Relaxed structures: Pm-3m PrMg(100) on Fm-3m BaO(100)

1 cell of PrMg(100) on 1 of BaO(100), with [001] along [011]; the film is strained by −0.2% and −0.2% in the plane and +0.3% along its normal. The learned potential PET-MAD placed the film on the substrate, for up to three pairs of terminations. DFT then relaxed up to 6 Å on each side of the interface, with the rest of the substrate held and the rest of the film rigid, and the same atoms of each slab alone.

The interface (7 Ba, 3 Mg, 7 O and 3 Pr atoms), relaxed in r2SCAN+rVV10:
20
Lattice="3.9007 0 0 0 3.9007 0 0 0 43.2" pbc="T T F"
Ba 3.9 3.9 6.982
O 1.946 1.942 7.12
O 3.893 0.004 9.653
Ba 1.953 1.954 9.712
Ba 0 0 12.492
O 1.95 1.95 12.492
O 0 0 15.25
Ba 1.95 1.95 15.25
Ba 0 0 18.008
O 1.95 1.95 18.008
Ba 1.954 1.949 20.724
O 0.001 3.899 20.818
Ba 0.006 3.899 23.465
O 1.957 1.948 23.695
Pr 1.96 1.947 26.057
Mg 0.011 3.896 28.049
Pr 1.963 1.946 30.046
Mg 0.013 3.896 32.016
Pr 1.963 1.946 34.042
Mg 0.014 3.893 36.084

The strained slab of Pm-3m PrMg(100) alone (3 Mg and 3 Pr atoms), relaxed in r2SCAN+rVV10:
6
Lattice="3.9007 0 0 0 3.9007 0 0 0 23.04" pbc="T T F"
Pr 1.966 1.947 6.62
Mg 0.016 3.898 8.514
Pr 1.967 1.948 10.458
Mg 0.018 3.897 12.442
Pr 1.968 1.948 14.468
Mg 0.019 3.894 16.509

The interface (7 Ba, 3 Mg, 7 O and 3 Pr atoms), relaxed in r2SCAN+rVV10:
20
Lattice="3.9007 0 0 0 3.9007 0 0 0 43.2" pbc="T T F"
Ba 3.9 3.9 7.166
O 1.946 1.942 7.304
O 3.893 0.004 9.838
Ba 1.953 1.954 9.896
Ba 0 0 12.676
O 1.95 1.95 12.676
O 0 0 15.434
Ba 1.95 1.95 15.434
Ba 0 0 18.192
O 1.95 1.95 18.192
O 0.002 0 20.965
Ba 1.952 1.95 20.952
Ba 0.004 3.9 23.689
O 1.954 1.95 23.754
Mg 1.954 1.95 25.806
Pr 0.005 3.9 27.989
Mg 1.955 1.95 30.006
Pr 0.005 0 31.952
Mg 1.958 1.949 33.963
Pr 0.005 3.898 35.852

The strained slab of Pm-3m PrMg(100) alone (3 Mg and 3 Pr atoms), relaxed in r2SCAN+rVV10:
6
Lattice="3.9007 0 0 0 3.9007 0 0 0 23.04" pbc="T T F"
Mg 1.958 1.947 6.579
Pr 0.008 3.898 8.628
Mg 1.958 1.948 10.616
Pr 0.007 3.9 12.611
Mg 1.961 1.948 14.623
Pr 0.007 3.897 16.511
